Relaxed surfaces of NaKGa2Sb7Bi (Pmn21)

Miller indices refer to the conventional cell with roughly a = 4.2 Å, b = 10.3 Å, c = 17.5 Å. A slab's termination, or an adsorbate's site, needn't be the most stable one. Unless it was free, the lattice is the bulk crystal's, which may come from another functional.

A (001) slab (2 Bi, 4 Ga, 2 K, 2 Na and 14 Sb atoms), relaxed in r2SCAN+rVV10 with the first 12 atoms held:
24
Lattice="4.2218 0 0 0 10.3002 0 0 0 32.325" pbc="T T F"
Ga 0 4.581 12.519
Sb 2.111 6.084 13.154
K 2.111 9.712 13.666
Sb 0 2.295 13.877
Bi 2.111 3.04 15.778
Na 0 6.176 15.81
Sb 0 9.371 16.515
Ga 2.111 0.596 17.075
Sb 2.111 6.337 18.631
Sb 0 8.236 19.116
Sb 0 3.113 19.274
Sb 2.111 1.208 19.654
Sb 2.111 1.144 7.653
Ga 0 10.231 8.622
Sb 0 4.062 9.875
Sb 2.111 2.175 10.373
Sb 2.111 7.1 10.504
Sb 0 8.991 10.93
Ga 2.111 5.721 21.239
Sb 0 4.193 21.904
K 0 0.527 22.417
Sb 2.111 8.032 22.59
Na 2.111 5.222 24.248
Bi 0 7.74 24.616

A (001) slab (4 Bi, 8 Ga, 4 K, 4 Na and 28 Sb atoms), relaxed in r2SCAN+rVV10 with the first 24 atoms held:
48
Lattice="8.4435 0 0 0 10.3002 0 0 0 33.0305" pbc="T T F"
Sb 2.111 6.337 12.745
Sb 6.333 6.337 12.745
Sb 0 8.236 13.23
Sb 4.222 8.236 13.23
Sb 0 3.113 13.388
Sb 4.222 3.113 13.388
Sb 2.111 1.208 13.768
Sb 6.333 1.208 13.768
Ga 2.111 5.719 15.368
Ga 6.333 5.719 15.368
Sb 0 4.216 16.003
Sb 4.222 4.216 16.003
K 0 0.588 16.515
K 4.222 0.588 16.515
Sb 2.111 8.005 16.726
Sb 6.333 8.005 16.726
Bi 0 7.26 18.627
Bi 4.222 7.26 18.627
Na 2.111 4.124 18.659
Na 6.333 4.124 18.659
Sb 2.111 0.929 19.364
Sb 6.333 0.929 19.364
Ga 0 9.704 19.924
Ga 4.222 9.704 19.924
K 2.111 0.543 7.791
Sb 0.034 3.504 8.237
Sb 4.188 3.504 8.237
Bi 6.333 3.1 10.138
Na 4.245 6.079 10.119
Na 8.421 6.079 10.119
Bi 2.111 3.192 10.255
Sb 0.001 9.331 10.588
Sb 4.221 9.331 10.588
Ga 2.111 0.545 11.199
Ga 6.333 0.518 11.163
Sb 4.224 3.891 21.336
Sb 8.441 3.891 21.336
Sb 2.111 1.996 21.973
Sb 6.333 1.993 21.978
Sb 2.111 7.284 22.15
Sb 6.333 7.367 22.105
Sb 0.049 9.279 22.558
Sb 4.173 9.279 22.558
Ga 0.027 5.093 23.644
Ga 4.195 5.093 23.644
Sb 6.333 6.158 24.733
Sb 2.111 6.16 24.81
K 6.333 9.767 25.158

A (013) slab (6 Bi, 12 Ga, 6 K, 6 Na and 42 Sb atoms), relaxed in r2SCAN+rVV10 with the first 30 atoms held:
72
Lattice="4.2218 0 0 0 35.4975 0 0 0 30.6422" pbc="T T F"
Sb 0 31.379 12.107
Ga 2.111 33 12.294
K 2.111 13.68 12.723
Na 0 9.547 12.849
Ga 0 25.261 13.152
Sb 2.111 26.864 13.416
Sb 2.111 3.33 13.75
Sb 2.111 21.987 13.828
Sb 0 16.086 14.326
Ga 0 18.744 14.269
Sb 0 5.175 14.358
Na 2.111 29.992 14.374
Sb 2.111 34.322 14.602
Sb 0 11.98 15.036
Sb 0 23.459 15.096
Sb 2.111 8.298 15.385
Sb 2.111 19.74 15.561
K 0 1.438 15.837
Bi 0 32.738 15.889
Sb 2.111 26.572 16.238
Ga 2.111 13.033 16.273
Bi 2.111 15.799 16.347
Sb 0 9.713 16.741
Sb 0 28.463 16.751
Sb 0 4.848 17.177
Ga 2.111 6.469 17.364
K 2.111 22.646 17.793
Na 0 18.513 17.919
Ga 0 34.227 18.221
Sb 2.111 0.333 18.485
Na 0 0.241 8.338
Sb 2.111 18.135 8.288
Sb 2.111 30.074 8.321
Sb 2.111 12.902 8.515
Ga 0 16.6 8.527
Sb 0 6.934 9.102
Sb 2.111 24.862 9.173
Sb 0 31.705 9.242
Ga 0 9.508 9.531
Na 2.111 21.427 9.775
Sb 0 3.036 9.867
Sb 0 14.357 9.865
K 0 27.859 10.405
Sb 2.111 34.88 10.439
Sb 2.111 10.813 10.466
Bi 0 23.785 10.847
Sb 2.111 17.63 11.131
Ga 2.111 4.015 11.151
Bi 2.111 6.83 11.165
Sb 0 0.871 11.727
Sb 0 19.539 11.714
Sb 2.111 12.173 18.793
Sb 2.111 30.891 18.869
Sb 0 14.069 19.376
Ga 0 27.748 19.387
Na 2.111 3.463 19.454
Sb 0 25.037 19.513
Sb 2.111 7.435 19.852
Sb 0 32.391 20.103
Sb 0 20.948 20.183
Sb 2.111 17.43 20.482
Sb 2.111 28.724 20.692
K 0 10.116 20.795
Bi 0 5.928 21.17
Sb 2.111 0.392 21.341
Ga 2.111 22.124 21.264
Bi 2.111 24.862 21.546
Sb 0 2.203 21.946
Ga 2.111 15.225 21.878
Sb 0 18.762 21.977
Sb 0 13.713 22.24
K 2.111 31.701 22.638

A (011) slab (4 Bi, 8 Ga, 4 K, 4 Na and 28 Sb atoms), relaxed in r2SCAN+rVV10 with the first 22 atoms held:
48
Lattice="4.2218 0 0 0 20.2809 0 0 0 32.1816" pbc="T T F"
Ga 0 1.998 12.208
Bi 2.111 18.689 12.536
Sb 2.111 14.419 12.926
Sb 2.111 5.027 13.447
Sb 2.111 2.214 13.826
K 0 11.738 13.788
Sb 0 15.714 14.375
Ga 0 8.2 14.499
Sb 0 5.668 15.282
Na 0 20.254 15.254
Sb 2.111 9.457 15.529
Sb 0 14.022 16.653
Sb 2.111 17.905 16.826
K 2.111 3.616 17.211
Ga 2.111 15.332 17.625
Sb 2.111 7.793 17.827
Na 2.111 11.687 17.922
Sb 0 0.988 18.364
Sb 0 18.453 18.708
Sb 0 9.175 19.217
Sb 0 4.898 19.802
Ga 2.111 1.281 19.962
Sb 2.111 12.527 7.893
Sb 0 8.44 8.41
K 2.111 18.747 8.472
Na 2.111 5.953 8.687
Ga 2.111 10.02 8.849
Sb 2.111 2.509 8.917
Sb 0 16.002 9.466
Sb 0 13.153 9.748
Sb 0 3.847 10.27
Sb 0 19.979 10.93
Ga 2.111 16.322 11.071
Sb 2.111 10.185 11.532
Bi 0 8.148 11.635
Bi 0 12.854 20.378
Sb 2.111 14.899 20.383
Ga 0 7.241 21.057
Bi 2.111 3.591 21.376
Sb 2.111 20.129 22.204
Sb 2.111 10.246 22.539
K 0 17.391 22.453
Sb 2.111 7.422 22.696
Ga 0 13.23 23.171
Sb 0 1.311 23.409
Na 0 5.036 23.413
Sb 2.111 14.829 23.426
Sb 0 10.869 24.38
